Relaxed structures: monolayer GeS on Sb(01-12)

The learned potential PET-MAD placed the sheet on the contact. DFT then relaxed the sheet and the contact's outer planes.

The sheet on a slab of the contact (Ge12S12Sb40), relaxed in r2SCAN+rVV10:
64
Lattice="0 4.6067 0 -21.1949 0 0 0 0 29.0653" pbc="T T F"
Sb -19.075 2.911 6.942
Sb -14.836 2.911 6.942
Sb -10.598 2.911 6.942
Sb -6.359 2.911 6.942
Sb -2.119 2.911 6.942
Sb -16.956 0.929 7.139
Sb -12.717 0.929 7.139
Sb -8.478 0.929 7.139
Sb -4.239 0.929 7.139
Sb 0 0.929 7.139
Sb -19.075 3.03 9.84
Sb -14.836 3.03 9.84
Sb -10.598 3.03 9.84
Sb -6.359 3.03 9.84
Sb -2.119 3.03 9.84
Sb -16.956 0.405 10.026
Sb -12.717 0.405 10.026
Sb -8.478 0.405 10.026
Sb -4.239 0.405 10.026
Sb 0 0.405 10.026
Sb -19.075 2.506 13.154
Sb -14.836 2.506 13.154
Sb -10.598 2.506 13.154
Sb -6.359 2.506 13.154
Sb -2.119 2.506 13.154
Sb -16.956 0.524 13.321
Sb -12.717 0.524 13.321
Sb -8.478 0.524 13.321
Sb -4.239 0.524 13.321
Sb 0 0.524 13.321
Sb -6.357 2.875 16.035
Sb -2.123 2.872 16.04
Sb -19.079 2.861 16.06
Sb -14.835 2.858 16.066
Sb -10.593 2.866 16.051
Sb -12.714 0.179 16.247
Sb -8.475 0.186 16.228
Sb -4.24 0.188 16.221
Sb -0.004 0.183 16.237
Sb -16.957 0.177 16.252
Ge -7.974 2.021 19.229
Ge -4.382 2.011 19.173
Ge -0.81 2.032 19.305
Ge -11.51 2.045 19.399
S -6.182 0.424 19.504
S -2.586 0.424 19.549
Ge -18.494 2.051 19.46
Ge -15.005 2.055 19.498
S -9.752 0.426 19.637
S -20.242 0.428 19.713
S -16.748 0.433 19.811
S -13.261 0.432 19.781
S -4.401 2.749 21.503
S -7.919 2.751 21.555
S -0.879 2.753 21.627
S -11.449 2.757 21.718
S -18.536 2.76 21.777
S -14.992 2.762 21.814
Ge -6.152 4.355 21.829
Ge -2.657 4.353 21.872
Ge -20.328 4.351 22.03
Ge -9.659 4.352 21.956
Ge -16.77 4.353 22.132
Ge -13.205 4.352 22.101

The sheet on a slab of the contact (Ge12S12Sb50), relaxed in r2SCAN+rVV10:
74
Lattice="0 4.6067 0 -21.1949 0 0 0 0 32.069" pbc="T T F"
Sb -19.075 3.434 7.005
Sb -14.836 3.434 7.005
Sb -10.598 3.434 7.005
Sb -6.359 3.434 7.005
Sb -2.119 3.434 7.005
Sb -16.956 0.81 7.094
Sb -12.717 0.81 7.094
Sb -8.478 0.81 7.094
Sb -4.239 0.81 7.094
Sb 0 0.81 7.094
Sb -16.956 0.929 9.994
Sb -12.717 0.929 9.994
Sb -8.478 0.929 9.994
Sb -4.239 0.929 9.994
Sb 0 0.929 9.994
Sb -19.075 2.911 9.955
Sb -14.836 2.911 9.955
Sb -10.598 2.911 9.955
Sb -6.359 2.911 9.955
Sb -2.119 2.911 9.955
Sb -19.075 3.03 13.093
Sb -14.836 3.03 13.093
Sb -10.598 3.03 13.093
Sb -6.359 3.03 13.093
Sb -2.119 3.03 13.093
Sb -16.956 0.405 13.167
Sb -12.717 0.405 13.167
Sb -8.478 0.405 13.167
Sb -4.239 0.405 13.167
Sb 0 0.405 13.167
Sb -16.956 0.524 16.291
Sb -12.717 0.524 16.291
Sb -8.478 0.524 16.291
Sb -4.239 0.524 16.291
Sb 0 0.524 16.291
Sb -19.075 2.506 16.269
Sb -14.836 2.506 16.269
Sb -10.598 2.506 16.269
Sb -6.359 2.506 16.269
Sb -2.119 2.506 16.269
Sb -16.958 0.203 19.232
Sb -12.717 0.212 19.224
Sb -8.476 0.201 19.234
Sb -4.238 0.189 19.245
Sb -0.001 0.19 19.244
Sb -19.073 2.887 19.214
Sb -14.835 2.906 19.194
Sb -10.6 2.904 19.194
Sb -6.361 2.885 19.217
Sb -2.12 2.875 19.231
Ge -12.746 2.357 22.293
Ge -16.314 2.382 22.365
Ge -9.182 2.387 22.379
Ge -19.835 2.425 22.484
Ge -5.666 2.428 22.491
Ge -2.153 2.441 22.524
S -14.541 0.763 22.619
S -10.951 0.764 22.626
S -18.095 0.781 22.712
S -7.404 0.783 22.719
S -3.901 0.805 22.763
S -0.406 0.803 22.762
S -12.749 3.087 24.612
S -16.28 3.1 24.686
S -9.217 3.102 24.701
S -19.817 3.129 24.817
S -5.68 3.132 24.826
Ge -14.502 0.091 24.939
Ge -10.997 0.092 24.946
S -2.152 3.146 24.868
Ge -18.027 0.11 25.037
Ge -7.469 0.112 25.047
Ge -3.923 0.139 25.11
Ge -0.379 0.137 25.107
